Relaxed crystal structures

Ni7Ge (Fm-3m), relaxed in r2SCAN:
{"group": "Fm-3m", "cell": {"a": 7.02}, "sites": [["Ni", "4a", 0, 0, 0], ["Ni", "24d", 0, 0.25, 0.25], ["Ge", "4b", 0.5, 0.5, 0.5]]}
